Relaxed structures from a DFT study of Al on Zn's site at the intrinsic stacking fault on (111) in ZnSe (F-43m)

They can include metastable forms and reference structures, such as a clean host or a free molecule. Learned potentials proposed many of the starting structures, and made any amorphous part.

A guest at one site (AlSe96Zn95, charge +1), relaxed in r2SCAN:
192
Lattice="12.0207 -6.9402 0 0 13.8803 0 0 0 26.1967" pbc="T T T"
Zn 10.031 -3.429 0.011
Zn 4.035 -0.032 0.011
Zn 1.989 3.512 0.011
Zn 9.975 3.463 0.011
Zn 7.986 6.909 0.011
Zn 2.045 10.403 0.011
Se 6.008 -3.468 2.443
Se 10.009 -3.466 2.448
Se 0 0.001 2.403
Se 4.014 0.006 2.448
Se 8.014 0.001 2.439
Se 2.012 3.474 2.448
Se 6.013 3.472 2.443
Se 10.018 3.462 2.448
Se 0 6.938 2.443
Se 4.007 6.941 2.439
Se 8.007 6.946 2.448
Se 2.002 10.402 2.448
Zn 8.003 -4.62 3.279
Zn 2.043 -1.179 3.268
Zn 6.02 -1.159 3.275
Zn 10.015 -1.146 3.275
Zn 4.018 2.32 3.279
Zn 8.006 2.307 3.275
Zn 0 2.361 3.268
Zn 2.006 5.795 3.275
Zn 6 5.781 3.275
Zn 9.977 5.761 3.268
Zn 0 9.241 3.279
Zn 4.015 9.247 3.275
Se 8.011 -4.624 5.719
Se 1.996 -1.152 5.703
Se 6.009 -1.154 5.717
Se 10.016 -1.158 5.717
Se 0 2.305 5.703
Se 4.01 2.316 5.719
Se 8.016 2.314 5.717
Se 2.004 5.782 5.717
Se 6.012 5.786 5.717
Se 10.025 5.788 5.703
Se 0 9.251 5.719
Se 4.005 9.254 5.717
Zn 10.012 -5.78 6.538
Zn 4.005 -2.312 6.535
Zn 8.012 -2.31 6.543
Zn 2.008 1.16 6.538
Zn 6.013 1.158 6.543
Zn 10.016 1.154 6.543
Zn 0 4.625 6.535
Zn 4.009 4.63 6.543
Zn 8.016 4.629 6.535
Zn 2.004 8.095 6.543
Zn 6.007 8.098 6.543
Zn 0 11.562 6.538
Se 10.018 -5.783 8.982
Se 4.003 -2.311 8.981
Se 8.013 -2.312 8.988
Se 2.003 1.157 8.982
Se 6.011 1.158 8.988
Se 10.017 1.156 8.988
Se 0 4.624 8.981
Se 4.008 4.628 8.988
Se 8.017 4.629 8.981
Se 2.003 8.097 8.988
Se 6.01 8.098 8.988
Se 0 11.568 8.982
Zn 6.007 -3.468 9.81
Zn 10.017 -3.47 9.81
Zn 0 0.001 9.81
Zn 4.007 0.001 9.81
Zn 8.014 0.001 9.813
Zn 2.004 3.471 9.81
Zn 6.013 3.472 9.81
Zn 10.018 3.471 9.81
Zn 0 6.937 9.81
Zn 4.007 6.941 9.813
Zn 8.014 6.941 9.81
Zn 2.003 10.411 9.811
Se 6.009 -3.469 12.265
Se 10.018 -3.47 12.266
Se 0 0.001 12.266
Se 4.006 0 12.266
Se 8.014 0.001 12.268
Se 2.003 3.47 12.266
Se 6.012 3.471 12.266
Se 10.017 3.471 12.266
Se 0 6.939 12.265
Se 4.007 6.941 12.268
Se 8.014 6.941 12.266
Se 2.003 10.411 12.266
Zn 10.017 -5.783 13.089
Zn 4.006 -2.313 13.091
Zn 8.013 -2.314 13.088
Zn 2.003 1.157 13.089
Zn 6.01 1.158 13.088
Zn 10.018 1.157 13.088
Zn 0 4.627 13.091
Zn 4.007 4.627 13.088
Zn 8.014 4.628 13.091
Zn 2.002 8.097 13.088
Zn 6.011 8.098 13.088
Zn 0 11.568 13.089
Se 10.017 -5.783 15.549
Se 8.014 -2.313 15.548
Se 2.004 1.157 15.549
Se 6.01 1.158 15.548
Se 10.017 1.158 15.548
Se 4.007 4.627 15.548
Se 2.003 8.098 15.548
Se 6.011 8.098 15.548
Se 0 11.567 15.549
Se 4.008 -2.313 15.551
Se 0 4.629 15.551
Se 8.013 4.627 15.551
Zn 6.012 -3.47 16.363
Zn 10.017 -3.469 16.361
Zn 0 0.001 16.359
Zn 4.007 0.001 16.361
Zn 8.014 0.001 16.359
Zn 2.004 3.471 16.361
Zn 6.008 3.47 16.363
Zn 10.017 3.47 16.361
Zn 0 6.943 16.363
Zn 4.007 6.941 16.359
Zn 8.013 6.941 16.361
Zn 2.003 10.41 16.361
Se 6.015 -3.472 18.824
Se 10.016 -3.467 18.822
Se 0 0.001 18.821
Se 4.009 0.001 18.822
Se 8.014 0.001 18.818
Se 2.004 3.473 18.822
Se 6.006 3.468 18.824
Se 10.016 3.469 18.822
Se 0 6.946 18.824
Se 4.007 6.941 18.818
Se 8.011 6.941 18.822
Se 2.005 10.409 18.822
Zn 8.018 -4.628 19.634
Zn 2.006 -1.157 19.616
Zn 6.014 -1.158 19.626
Zn 10.017 -1.152 19.626
Zn 0 2.317 19.616
Zn 4.003 2.312 19.634
Zn 8.01 2.312 19.626
Zn 2.003 5.788 19.626
Zn 6.007 5.782 19.626
Zn 10.015 5.783 19.616
Zn 0 9.259 19.634
Zn 4.01 9.252 19.626
Se 8.021 -4.631 22.104
Se 2.013 -1.162 22.087
Se 6.017 -1.16 22.09
Se 10.017 -1.148 22.09
Se 0 2.325 22.087
Se 3.999 2.31 22.104
Se 8.007 2.31 22.09
Se 2.003 5.792 22.09
Se 6.004 5.78 22.09
Se 10.008 5.779 22.087
Se 0 9.263 22.104
Se 4.014 9.25 22.09
Zn 10.03 -5.79 22.863
Zn 4.022 -2.321 22.896
Zn 8.022 -2.311 22.903
Zn 1.99 1.15 22.863
Zn 6.008 1.15 22.903
Zn 10.012 1.163 22.903
Zn 0 4.645 22.895
Zn 3.999 4.63 22.903
Zn 7.999 4.619 22.895
Zn 2.009 8.104 22.903
Zn 6.013 8.09 22.903
Zn 0 11.583 22.863
Se 10.049 -5.801 25.379
Se 4.018 -2.319 25.357
Se 8.023 -2.32 25.363
Se 1.972 1.139 25.379
Se 6 1.153 25.363
Se 10.019 1.169 25.364
Se 0 4.641 25.357
Se 3.998 4.62 25.364
Se 8.002 4.621 25.357
Se 2.002 8.109 25.363
Se 6.021 8.093 25.364
Se 0 11.604 25.379
Zn 6.023 -3.477 26.193
Al 0 0.001 26.186
Zn 8.014 0.001 26.187
Zn 5.997 3.463 26.193
Zn 4.007 6.941 26.187
Zn 0 6.956 26.193
